Relaxed structures: Fm-3m Al(111) on Pnma YCrO3(001)

12 cells of Al(111) on 2 of YCrO3(001), with [10-1] along [100]; the film is strained by +3.0% and −1.8% in the plane and −0.2% along its normal. The learned potential PET-MAD placed the film on the substrate, for up to three pairs of terminations. DFT then relaxed up to 6 Å on each side of the interface, with the rest of the substrate held and the rest of the film rigid, and the same atoms of each slab alone.

The interface (Al72Cr28O84Y28), relaxed in r2SCAN+rVV10:
212
Lattice="5.5269 0 0 0 15.0477 0 0 0 44.8" pbc="T T F"
O 1.85 0.173 6.964
O 1.851 3.59 6.961
O 1.85 7.697 6.964
O 1.851 11.114 6.961
O 0.123 5.643 7.367
O 0.123 13.167 7.367
Y 2.945 1.884 7.749
Y 2.945 9.408 7.749
Y 2.452 5.644 7.767
Y 2.452 13.168 7.767
Cr 0.182 3.793 7.863
Cr 0.181 7.495 7.865
Cr 0.182 11.316 7.863
Cr 0.181 15.018 7.865
O 5.232 1.882 8.033
O 5.232 9.406 8.033
O 3.908 4.142 8.821
O 3.91 7.143 8.821
O 3.908 11.666 8.821
O 3.91 14.666 8.821
O 1.081 4.106 9.534
O 1.082 7.176 9.533
O 1.081 11.63 9.534
O 1.082 14.699 9.533
O 2.55 1.881 9.895
O 2.55 9.404 9.895
Y 5.151 5.642 10.302
Y 5.151 13.166 10.302
Cr 2.779 3.77 10.444
Cr 2.78 7.517 10.443
Cr 2.779 11.294 10.444
Cr 2.78 15.041 10.443
Y 0.353 1.881 10.528
Y 0.353 9.405 10.528
O 2.974 5.643 10.995
O 2.974 13.167 10.995
O 4.425 0.43 11.473
O 4.425 3.331 11.474
O 4.425 7.954 11.473
O 4.425 10.855 11.474
O 1.667 0.408 12.059
O 1.667 3.354 12.059
O 1.667 7.932 12.059
O 1.667 10.878 12.059
O 0.196 5.643 12.51
O 0.196 13.167 12.51
Y 3.141 1.881 12.972
Y 3.141 9.405 12.972
Cr 0 0 13.067
Cr 0 3.762 13.067
Cr 0 7.524 13.067
Cr 0 11.286 13.067
Y 2.386 5.643 13.162
Y 2.386 13.167 13.162
O 5.331 1.881 13.624
O 5.331 9.405 13.624
O 3.859 4.17 14.075
O 3.859 7.116 14.075
O 3.859 11.694 14.075
O 3.859 14.64 14.075
O 1.096 4.17 14.673
O 1.096 7.116 14.673
O 1.096 11.694 14.673
O 1.096 14.64 14.673
O 2.567 1.881 15.123
O 2.567 9.405 15.123
Y 5.15 5.643 15.585
Y 5.15 13.167 15.585
Cr 2.764 0 15.68
Cr 2.764 3.762 15.68
Cr 2.764 7.524 15.68
Cr 2.764 11.286 15.68
Y 0.377 1.881 15.775
Y 0.377 9.405 15.775
O 2.96 5.643 16.237
O 2.96 13.167 16.237
O 4.431 0.408 16.688
O 4.431 3.354 16.688
O 4.431 7.932 16.688
O 4.431 10.878 16.688
O 1.667 0.408 17.286
O 1.667 3.354 17.286
O 1.667 7.932 17.286
O 1.667 10.878 17.286
O 0.196 5.643 17.737
O 0.196 13.167 17.737
Y 3.141 1.881 18.199
Y 3.141 9.405 18.199
Cr 0 0 18.294
Cr 0 3.762 18.294
Cr 0 7.524 18.294
Cr 0 11.286 18.294
Y 2.386 5.643 18.389
Y 2.386 13.167 18.389
O 5.331 1.881 18.851
O 5.331 9.405 18.851
O 3.852 4.152 19.302
O 3.864 7.125 19.295
O 3.863 11.685 19.294
O 3.852 14.659 19.302
O 1.085 4.174 19.887
O 1.098 7.128 19.902
O 1.098 11.682 19.901
O 1.086 14.635 19.886
O 2.525 1.882 20.356
O 2.572 9.405 20.351
Y 5.16 5.639 20.8
Y 5.16 13.17 20.796
Cr 2.739 0.017 20.901
Cr 2.739 3.746 20.901
Cr 2.783 7.543 20.899
Cr 2.783 11.269 20.9
Y 0.323 1.884 21.019
Y 0.383 9.405 20.994
O 2.964 5.645 21.384
O 2.965 13.166 21.387
O 4.371 0.432 21.912
O 4.369 3.334 21.912
O 4.445 7.955 21.906
O 4.445 10.856 21.906
O 1.588 0.403 22.522
O 1.587 3.365 22.526
O 1.712 7.921 22.537
O 1.713 10.891 22.534
O 0.217 5.642 22.976
O 0.218 13.172 22.966
Y 3.053 1.882 23.4
Y 3.193 9.409 23.433
Y 2.418 5.665 23.482
Y 2.418 13.151 23.487
Cr 5.446 3.802 23.602
Cr 0.043 7.495 23.554
Cr 0.046 11.322 23.552
Cr 5.447 15.009 23.596
O 5.196 1.882 24.212
O 5.419 9.408 24.154
O 3.642 4.069 24.401
O 3.85 7.18 24.408
O 3.852 11.636 24.408
O 3.65 14.742 24.397
Al 5.031 1.896 26.044
Al 0.133 9.407 25.976
Al 3.443 4.256 26.188
Al 4.22 6.95 26.159
Al 4.18 11.842 26.17
Al 3.459 14.595 26.189
Al 0.684 4.406 26.32
Al 1.418 7.012 26.34
Al 1.41 11.829 26.318
Al 0.701 14.455 26.284
Al 2.141 1.89 26.556
Al 2.843 9.412 26.58
Al 4.542 13.49 28.526
Al 0.453 0.984 28.617
Al 4.615 3.442 28.567
Al 0.364 5.982 28.624
Al 3.144 5.987 28.564
Al 4.487 8.471 28.595
Al 0.276 10.955 28.6
Al 1.756 13.518 28.62
Al 3.245 0.923 28.712
Al 1.861 3.522 28.676
Al 1.681 8.478 28.72
Al 3.052 11.06 28.667
Al 1.762 0.111 30.948
Al 4.525 0.111 30.948
Al 0.38 2.619 30.948
Al 3.143 2.619 30.948
Al 1.762 5.127 30.948
Al 4.525 5.127 30.948
Al 0.38 7.635 30.948
Al 3.143 7.635 30.948
Al 1.762 10.143 30.948
Al 4.525 10.143 30.948
Al 0.38 12.651 30.948
Al 3.143 12.651 30.948
Al 1.762 1.783 33.239
Al 4.525 1.783 33.239
Al 0.38 4.291 33.239
Al 3.143 4.291 33.239
Al 1.762 6.799 33.239
Al 4.525 6.799 33.239
Al 0.38 9.307 33.239
Al 3.143 9.307 33.239
Al 1.762 11.815 33.239
Al 4.525 11.815 33.239
Al 0.38 14.323 33.239
Al 3.143 14.323 33.239
Al 0.382 0.913 35.524
Al 3.145 0.913 35.524
Al 1.764 3.42 35.524
Al 4.527 3.42 35.524
Al 0.382 5.928 35.524
Al 3.145 5.928 35.524
Al 1.764 8.436 35.524
Al 4.527 8.436 35.524
Al 0.382 10.944 35.524
Al 3.145 10.944 35.524
Al 1.764 13.452 35.524
Al 4.527 13.452 35.524
Al 1.76 0.055 37.836
Al 4.524 0.055 37.836
Al 0.379 2.563 37.836
Al 3.142 2.563 37.836
Al 1.76 5.071 37.836
Al 4.524 5.071 37.836
Al 0.379 7.579 37.836
Al 3.142 7.579 37.836
Al 1.76 10.087 37.836
Al 4.524 10.087 37.836
Al 0.379 12.595 37.836
Al 3.142 12.595 37.836

The strained slab of Fm-3m Al(111) alone (Al72), relaxed in r2SCAN+rVV10:
72
Lattice="5.5269 0 0 0 15.0477 0 0 0 25.6" pbc="T T F"
Al 1.721 1.873 7.004
Al 4.484 1.873 7.004
Al 0.339 4.381 7.004
Al 3.103 4.381 7.004
Al 1.721 6.889 7.004
Al 4.484 6.889 7.004
Al 0.34 9.397 7.004
Al 3.103 9.396 7.004
Al 1.721 11.905 7.004
Al 4.485 11.905 7.004
Al 0.339 14.412 7.004
Al 3.103 14.412 7.004
Al 0.339 1.002 9.346
Al 3.102 1.002 9.346
Al 1.72 3.51 9.346
Al 4.484 3.51 9.346
Al 0.338 6.018 9.347
Al 3.102 6.018 9.346
Al 1.72 8.526 9.346
Al 4.484 8.526 9.346
Al 0.338 11.034 9.346
Al 3.102 11.034 9.346
Al 1.72 13.542 9.346
Al 4.484 13.542 9.346
Al 1.719 0.134 11.654
Al 4.483 0.134 11.654
Al 0.338 2.642 11.654
Al 3.101 2.642 11.654
Al 1.719 5.149 11.654
Al 4.483 5.149 11.654
Al 0.338 7.657 11.654
Al 3.101 7.657 11.654
Al 1.719 10.165 11.654
Al 4.483 10.165 11.654
Al 0.338 12.673 11.654
Al 3.101 12.673 11.654
Al 1.719 1.806 13.945
Al 4.483 1.806 13.945
Al 0.338 4.314 13.945
Al 3.101 4.314 13.945
Al 1.719 6.821 13.945
Al 4.483 6.821 13.945
Al 0.338 9.329 13.945
Al 3.101 9.329 13.945
Al 1.719 11.837 13.945
Al 4.483 11.837 13.945
Al 0.338 14.345 13.945
Al 3.101 14.345 13.945
Al 0.34 0.935 16.231
Al 3.103 0.935 16.231
Al 1.721 3.443 16.231
Al 4.485 3.443 16.231
Al 0.34 5.951 16.231
Al 3.103 5.951 16.231
Al 1.721 8.459 16.231
Al 4.485 8.459 16.231
Al 0.34 10.967 16.231
Al 3.103 10.967 16.231
Al 1.721 13.475 16.231
Al 4.485 13.475 16.231
Al 1.718 0.078 18.542
Al 4.482 0.078 18.542
Al 0.336 2.586 18.542
Al 3.1 2.586 18.542
Al 1.718 5.094 18.542
Al 4.482 5.094 18.542
Al 0.336 7.602 18.542
Al 3.1 7.602 18.542
Al 1.718 10.11 18.542
Al 4.482 10.11 18.542
Al 0.336 12.618 18.542
Al 3.1 12.618 18.542
